Relaxed surfaces of TaHf2C3 (P-3m1)

Miller indices refer to the conventional cell with roughly a = 3.2 Å, c = 7.9 Å. A slab's termination, or an adsorbate's site, needn't be the most stable one. Unless it was free, the lattice is the bulk crystal's, which may come from another functional.

A (11-22) slab (15 C, 10 Hf and 5 Ta atoms), relaxed in RPBE:
30
Lattice="5.6428 0 0 0 8.6384 0 0 0 22.0519" pbc="T T F"
Hf 1.717 2.406 7.626
C 4.466 6.95 7.688
C 5.638 3.535 7.992
Ta 2.788 7.943 8.274
C 0.977 0.601 8.479
Hf 3.884 5 8.502
C 1.913 6.272 9.045
Hf 4.726 1.842 9.099
C 2.793 3.096 9.405
Ta 5.578 7.417 9.398
Hf 0.971 4.39 9.96
C 3.756 8.595 10.043
C 4.703 5.601 10.463
Hf 1.874 1.219 10.588
C 0 2.476 11.026
Ta 2.821 6.795 11.026
Hf 3.769 3.733 11.464
C 0.94 7.99 11.589
C 1.887 4.995 12.009
Hf 4.671 0.563 12.092
C 2.85 1.856 12.646
Ta 0.065 6.174 12.654
Hf 0.917 3.11 12.953
C 3.73 7.318 13.007
Hf 1.759 8.591 13.55
C 4.666 4.351 13.572
Ta 2.854 5.648 13.778
C 0.005 1.418 14.06
Hf 3.926 2.546 14.425
C 1.177 6.641 14.364

A (11-22) slab with H added as an adsorbate (15 C, 1 H, 10 Hf and 5 Ta atoms), relaxed in RPBE with the first 16 atoms held:
31
Lattice="5.6428 0 0 0 8.6384 0 0 0 22.0519" pbc="T T F"
Hf 1.717 2.406 6.376
C 4.466 6.95 6.438
C 5.638 3.535 6.742
Ta 2.788 7.943 7.024
C 0.977 0.601 7.229
Hf 3.884 5 7.252
Hf 4.726 1.842 7.849
C 1.913 6.272 7.795
Ta 5.578 7.417 8.148
C 2.793 3.096 8.155
Hf 0.971 4.39 8.71
C 3.756 8.595 8.793
C 4.703 5.601 9.213
Hf 1.874 1.219 9.338
C 0 2.476 9.776
Ta 2.821 6.795 9.776
Hf 3.757 3.715 10.209
C 0.937 7.989 10.333
C 1.88 5.003 10.745
Hf 4.681 0.564 10.843
Ta 5.62 6.144 11.233
C 2.849 1.845 11.41
Hf 0.91 3.138 11.709
C 3.752 7.306 11.742
C 4.673 4.371 12.309
Hf 1.749 8.614 12.291
Ta 2.85 5.641 12.518
C 0.023 1.408 12.805
Hf 3.93 2.555 13.175
C 1.256 6.603 13.335
H 0.494 6.78 14.107

A (11-22) slab with H added as an adsorbate (15 C, 1 H, 10 Hf and 5 Ta atoms), relaxed in RPBE with the first 16 atoms held:
31
Lattice="5.6428 0 0 0 8.6384 0 0 0 22.0519" pbc="T T F"
Hf 1.717 2.406 6.376
C 4.466 6.95 6.438
C 5.638 3.535 6.742
Ta 2.788 7.943 7.024
C 0.977 0.601 7.229
Hf 3.884 5 7.252
Hf 4.726 1.842 7.849
C 1.913 6.272 7.795
Ta 5.578 7.417 8.148
C 2.793 3.096 8.155
Hf 0.971 4.39 8.71
C 3.756 8.595 8.793
C 4.703 5.601 9.213
Hf 1.874 1.219 9.338
C 0 2.476 9.776
Ta 2.821 6.795 9.776
Hf 3.779 3.726 10.203
C 0.943 7.988 10.327
C 1.872 4.991 10.757
Hf 4.675 0.566 10.858
C 2.848 1.862 11.376
Ta 0.008 6.173 11.4
Hf 0.925 3.084 11.748
C 3.725 7.321 11.743
C 4.67 4.364 12.292
Hf 1.763 8.569 12.29
Ta 2.792 5.609 12.534
C 0 1.391 12.815
C 1.138 6.651 13.097
Hf 3.9 2.575 13.156
H 2.212 3.875 13.47
